Relaxed surfaces of MnGe (P63/mmc)

Miller indices refer to the conventional cell with roughly a = 3.6 Å, c = 5.8 Å. A slab's termination, or an adsorbate's site, needn't be the most stable one. Unless it was free, the lattice is the bulk crystal's, which may come from another functional.

A (10-10) slab (8 Ge and 8 Mn atoms, net moment 24.4 μB), relaxed in r2SCAN:
16
Lattice="3.5889 0 0 0 5.8409 0 0 0 25.6762" pbc="T T F"
Ge 0 4.381 7.265
Mn 1.794 2.972 8.245
Mn 1.794 5.789 8.245
Ge 0 1.46 9.141
Ge 1.794 4.381 10.329
Mn 0 0.014 11.279
Mn 0 2.906 11.279
Ge 1.794 1.46 12.328
Ge 0 4.381 13.348
Mn 1.794 2.935 14.397
Mn 1.794 5.826 14.397
Ge 0 1.46 15.347
Ge 1.794 4.381 16.535
Mn 0 0.052 17.432
Mn 0 2.869 17.432
Ge 1.794 1.46 18.411

A (10-10) slab with H added as an adsorbate (16 Ge, 1 H and 16 Mn atoms, net moment 48.1 μB), relaxed in r2SCAN with the first 16 atoms held:
33
Lattice="3.5889 5.8409 0 -3.5889 5.8409 0 0 0 25.6762" pbc="T T F"
Ge 0 4.381 6.015
Ge 0 10.222 6.015
Mn -1.794 2.972 6.995
Mn 1.794 2.972 6.995
Mn -1.794 5.789 6.995
Mn 1.794 5.789 6.995
Ge 0 1.46 7.891
Ge 0 7.301 7.891
Ge -1.794 4.381 9.079
Ge 1.794 4.381 9.079
Mn 0 0.014 10.029
Mn 0 2.906 10.029
Mn 0 5.855 10.029
Mn 0 8.747 10.029
Ge -1.794 7.301 11.078
Ge 1.794 7.301 11.078
Ge -0.001 4.381 12.092
Ge -0.001 10.221 12.123
Mn -1.773 2.923 13.147
Mn 1.772 2.923 13.147
Mn -1.773 5.838 13.147
Mn 1.772 5.838 13.147
Ge -0.001 1.406 14.159
Ge -0.001 7.355 14.159
Ge -1.767 4.38 15.241
Ge 1.765 4.38 15.241
Mn -0.001 2.859 16.203
Mn -0.001 5.902 16.203
Mn -0.001 8.817 16.31
Mn -0.001 11.625 16.311
Ge -1.796 7.301 17.16
Ge 1.793 7.3 17.16
H -0.001 10.221 17.363

A (10-10) slab with CO added as an adsorbate (1 C, 16 Ge, 16 Mn and 1 O atoms, net moment 48.3 μB), relaxed in r2SCAN with the first 16 atoms held:
34
Lattice="3.5889 5.8409 0 -3.5889 5.8409 0 0 0 25.6762" pbc="T T F"
Ge 0 4.381 6.015
Ge 0 10.222 6.015
Mn -1.794 2.972 6.995
Mn 1.794 2.972 6.995
Mn -1.794 5.789 6.995
Mn 1.794 5.789 6.995
Ge 0 1.46 7.891
Ge 0 7.301 7.891
Ge -1.794 4.381 9.079
Ge 1.794 4.381 9.079
Mn 0 0.014 10.029
Mn 0 2.906 10.029
Mn 0 5.855 10.029
Mn 0 8.747 10.029
Ge -1.794 7.301 11.078
Ge 1.794 7.301 11.078
Ge -0.003 4.379 12.089
Ge -0.003 10.2 12.128
Mn -1.786 5.827 13.133
Mn 1.78 5.827 13.133
Mn -1.762 2.92 13.161
Mn 1.756 2.92 13.161
Ge -0.003 7.343 14.128
Ge -0.003 1.376 14.163
Ge -1.811 4.406 15.265
Ge 1.805 4.406 15.265
Mn -0.003 2.895 16.127
Mn -0.003 5.891 16.165
Mn -0.003 8.785 16.283
Mn -0.003 0.011 16.363
Ge -1.832 7.32 17.113
Ge 1.827 7.32 17.113
C -0.004 10.874 18.074
O -0.005 10.419 19.131

A (10-10) slab (16 Ge and 16 Mn atoms, net moment 48.4 μB), relaxed in r2SCAN with the first 16 atoms held:
32
Lattice="3.5889 5.8409 0 -3.5889 5.8409 0 0 0 25.6762" pbc="T T F"
Ge 0 4.381 6.015
Ge 0 10.222 6.015
Mn -1.794 2.972 6.995
Mn 1.794 2.972 6.995
Mn -1.794 5.789 6.995
Mn 1.794 5.789 6.995
Ge 0 1.46 7.891
Ge 0 7.301 7.891
Ge -1.794 4.381 9.079
Ge 1.794 4.381 9.079
Mn 0 0.014 10.029
Mn 0 2.906 10.029
Mn 0 5.855 10.029
Mn 0 8.747 10.029
Ge -1.794 7.301 11.078
Ge 1.794 7.301 11.078
Ge -0.001 4.38 12.101
Ge -0.001 10.22 12.102
Mn -1.793 2.936 13.15
Mn 1.792 2.936 13.15
Mn -1.794 5.827 13.147
Mn 1.793 5.827 13.147
Ge -0.001 1.457 14.099
Ge -0.001 7.305 14.098
Ge -1.797 4.387 15.289
Ge 1.794 4.387 15.289
Mn -0.001 0.059 16.19
Mn -0.001 2.87 16.179
Mn -0.001 5.9 16.184
Mn -0.001 8.713 16.184
Ge -1.795 7.309 17.167
Ge 1.792 7.309 17.167
